Relaxed structures: Fm-3m KCl(100) on I4/mcm SrS2(001)

2 cells of KCl(100) on 1 of SrS2(001), with [010] along [010]; the film is strained by −2.2% and −2.2% in the plane and +0.7% along its normal. The learned potential PET-MAD placed the film on the substrate, for up to three pairs of terminations. DFT then relaxed up to 6 Å on each side of the interface, with the rest of the substrate held and the rest of the film rigid, and the same atoms of each slab alone.

The interface (12 Cl, 12 K, 20 S and 10 Sr atoms), relaxed in r2SCAN+rVV10:
54
Lattice="6.1029 0 0 0 6.1029 0 0 0 50.4" pbc="T T F"
S 2.316 0.745 6.604
S 3.786 5.364 6.603
Sr 3.056 3.053 8.227
Sr 0.003 6.098 8.219
S 0.743 2.308 10.074
S 5.358 3.8 10.081
S 3.799 0.743 10.179
S 2.304 5.358 10.179
Sr 0 0 12.048
Sr 3.051 3.051 12.048
S 2.308 0.743 13.957
S 5.359 2.308 13.957
S 0.743 3.795 13.957
S 3.795 5.359 13.957
Sr 0 0 15.865
Sr 3.051 3.051 15.865
S 3.795 0.743 17.774
S 0.743 2.308 17.774
S 5.359 3.795 17.774
S 2.308 5.359 17.774
Sr 0 0 19.683
Sr 3.051 3.051 19.683
S 2.306 0.744 21.536
S 3.801 5.356 21.536
S 0.748 3.797 21.65
S 5.359 2.302 21.65
Sr 3.055 3.049 23.503
Sr 0.004 6.1 23.507
S 3.797 0.742 25.082
S 2.318 5.359 25.083
Cl 4.683 4.488 28.048
Cl 1.465 1.599 28.059
K 4.53 1.45 28.166
K 1.618 4.636 28.168
K 1.533 1.535 31.221
K 4.634 4.54 31.218
Cl 4.584 1.488 31.257
Cl 1.583 4.587 31.258
Cl 1.562 1.51 34.37
K 4.613 1.51 34.37
K 1.562 4.561 34.37
Cl 4.613 4.561 34.37
K 1.562 1.51 37.511
Cl 4.613 1.51 37.511
Cl 1.562 4.561 37.511
K 4.613 4.561 37.511
Cl 1.569 1.516 40.649
K 4.623 1.516 40.648
K 1.571 4.567 40.648
Cl 4.621 4.567 40.649
K 1.565 1.514 43.758
Cl 4.617 1.515 43.783
Cl 1.565 4.566 43.783
K 4.617 4.566 43.758

The strained slab of Fm-3m KCl(100) alone (12 Cl and 12 K atoms), relaxed in r2SCAN+rVV10:
24
Lattice="6.1029 0 0 0 6.1029 0 0 0 28.8" pbc="T T F"
Cl 1.576 1.511 6.562
K 4.626 1.512 6.583
K 1.576 4.564 6.586
Cl 4.625 4.564 6.56
K 1.575 1.508 9.691
Cl 4.626 1.507 9.691
Cl 1.574 4.558 9.694
K 4.63 4.557 9.692
Cl 1.573 1.503 12.827
K 4.625 1.503 12.827
K 1.573 4.554 12.827
Cl 4.625 4.554 12.827
K 1.573 1.503 15.968
Cl 4.625 1.503 15.968
Cl 1.573 4.554 15.968
K 4.625 4.554 15.968
Cl 1.581 1.509 19.106
K 4.634 1.509 19.105
K 1.583 4.561 19.105
Cl 4.632 4.56 19.106
K 1.577 1.508 22.215
Cl 4.628 1.508 22.24
Cl 1.576 4.559 22.24
K 4.628 4.559 22.215
